Relaxed surfaces of PbZrO4 (I41/a)

Miller indices refer to the conventional cell with roughly a = 5.2 Å, c = 10.7 Å. A slab's termination, or an adsorbate's site, needn't be the most stable one. Unless it was free, the lattice is the bulk crystal's, which may come from another functional.

A (001) slab with H added as an adsorbate (1 H, 16 O, 4 Pb and 4 Zr atoms, net moment 1 μB), relaxed in r2SCAN with the first 16 atoms held:
25
Lattice="5.2088 0 0 0 5.2088 0 0 0 25.0839" pbc="T T F"
O 3.763 0.038 6.275
O 1.446 2.567 6.275
Pb 0 3.907 6.952
Zr 2.604 1.302 7.398
O 1.13 0.018 8.147
O 4.078 2.586 8.147
O 3.681 0.239 9.026
O 1.528 2.365 9.026
Zr 0 1.302 9.947
Pb 2.604 3.907 9.947
O 4.045 2.778 10.952
O 1.163 5.035 10.952
O 4.045 0.174 11.632
O 1.163 2.431 11.632
Pb 2.604 1.302 12.637
Zr 0 3.907 12.637
O 3.724 2.76 13.589
O 1.534 5.01 13.583
O 1.099 2.692 14.401
O 4.199 5.034 14.423
Zr 2.61 3.921 15.125
Pb 0.107 1.226 15.666
O 1.851 0.051 16.389
O 3.336 2.454 16.453
H 2.823 1.648 16.681

A (001) slab with H added as an adsorbate (1 H, 16 O, 4 Pb and 4 Zr atoms, net moment 1 μB), relaxed in r2SCAN with the first 16 atoms held:
25
Lattice="5.2088 0 0 0 5.2088 0 0 0 25.0839" pbc="T T F"
O 3.763 0.038 6.275
O 1.446 2.567 6.275
Pb 0 3.907 6.952
Zr 2.604 1.302 7.398
O 1.13 0.018 8.147
O 4.078 2.586 8.147
O 3.681 0.239 9.026
O 1.528 2.365 9.026
Zr 0 1.302 9.947
Pb 2.604 3.907 9.947
O 4.045 2.778 10.952
O 1.163 5.035 10.952
O 4.045 0.174 11.632
O 1.163 2.431 11.632
Pb 2.604 1.302 12.637
Zr 0 3.907 12.637
O 3.57 2.946 13.549
O 1.328 5.173 13.618
O 3.878 0.17 14.405
O 0.928 2.824 14.393
Zr 2.494 3.982 15.089
Pb 4.968 1.524 15.701
O 3.417 2.889 16.437
O 1.467 5.172 16.51
H 1.68 0.071 17.44

A (001) slab (16 O, 4 Pb and 4 Zr atoms), relaxed in r2SCAN with the first 16 atoms held:
24
Lattice="5.2088 0 0 0 5.2088 0 0 0 25.0839" pbc="T T F"
O 3.763 0.038 6.275
O 1.446 2.567 6.275
Pb 0 3.907 6.952
Zr 2.604 1.302 7.398
O 1.13 0.018 8.147
O 4.078 2.586 8.147
O 3.681 0.239 9.026
O 1.528 2.365 9.026
Zr 0 1.302 9.947
Pb 2.604 3.907 9.947
O 4.045 2.778 10.952
O 1.163 5.035 10.952
O 4.045 0.174 11.632
O 1.163 2.431 11.632
Pb 2.604 1.302 12.637
Zr 0 3.907 12.637
O 3.682 2.843 13.56
O 1.528 4.969 13.557
O 1.129 2.623 14.436
O 4.077 5.192 14.44
Zr 2.603 3.908 15.188
Pb 5.206 1.305 15.63
O 3.761 2.644 16.311
O 1.442 5.17 16.307

A (001) slab with H added as an adsorbate (1 H, 16 O, 4 Pb and 4 Zr atoms, net moment 1 μB), relaxed in HSE06+D4 with the first 16 atoms held:
25
Lattice="5.2088 0 0 0 5.2088 0 0 0 25.0839" pbc="T T F"
O 3.763 0.038 6.275
O 1.446 2.567 6.275
Pb 0 3.907 6.952
Zr 2.604 1.302 7.398
O 1.13 0.018 8.147
O 4.078 2.586 8.147
O 3.681 0.239 9.026
O 1.528 2.365 9.026
Zr 0 1.302 9.947
Pb 2.604 3.907 9.947
O 4.045 2.778 10.952
O 1.163 5.035 10.952
O 4.045 0.174 11.632
O 1.163 2.431 11.632
Pb 2.604 1.302 12.637
Zr 0 3.907 12.637
O 3.569 2.93 13.536
O 1.345 5.166 13.588
O 3.88 0.161 14.386
O 0.924 2.835 14.375
Zr 2.49 3.986 15.056
Pb 4.951 1.537 15.646
O 3.423 2.888 16.386
O 1.454 5.184 16.453
H 1.659 0.063 17.385

A (001) slab (16 O, 4 Pb and 4 Zr atoms), relaxed in HSE06+D4 with the first 16 atoms held:
24
Lattice="5.2088 0 0 0 5.2088 0 0 0 25.0839" pbc="T T F"
O 3.763 0.038 6.275
O 1.446 2.567 6.275
Pb 0 3.907 6.952
Zr 2.604 1.302 7.398
O 1.13 0.018 8.147
O 4.078 2.586 8.147
O 3.681 0.239 9.026
O 1.528 2.365 9.026
Zr 0 1.302 9.947
Pb 2.604 3.907 9.947
O 4.045 2.778 10.952
O 1.163 5.035 10.952
O 4.045 0.174 11.632
O 1.163 2.431 11.632
Pb 2.604 1.302 12.637
Zr 0 3.907 12.637
O 3.673 2.842 13.532
O 1.536 4.971 13.532
O 1.126 2.628 14.42
O 4.083 5.185 14.42
Zr 2.604 3.907 15.145
Pb 0 1.302 15.581
O 3.773 2.633 16.244
O 1.435 5.18 16.244

A (001) slab with H added as an adsorbate (1 H, 16 O, 4 Pb and 4 Zr atoms, net moment 1 μB), relaxed in HSE06+D4 with the first 16 atoms held:
25
Lattice="5.2088 0 0 0 5.2088 0 0 0 25.0839" pbc="T T F"
O 3.763 0.038 6.275
O 1.446 2.567 6.275
Pb 0 3.907 6.952
Zr 2.604 1.302 7.398
O 1.13 0.018 8.147
O 4.078 2.586 8.147
O 3.681 0.239 9.026
O 1.528 2.365 9.026
Zr 0 1.302 9.947
Pb 2.604 3.907 9.947
O 4.045 2.778 10.952
O 1.163 5.035 10.952
O 4.045 0.174 11.632
O 1.163 2.431 11.632
Pb 2.604 1.302 12.637
Zr 0 3.907 12.637
O 3.717 2.755 13.562
O 1.544 5.01 13.559
O 1.095 2.699 14.385
O 4.208 5.023 14.402
Zr 2.613 3.92 15.083
Pb 0.119 1.216 15.615
O 1.853 0.056 16.33
O 3.359 2.449 16.39
H 2.835 1.657 16.626
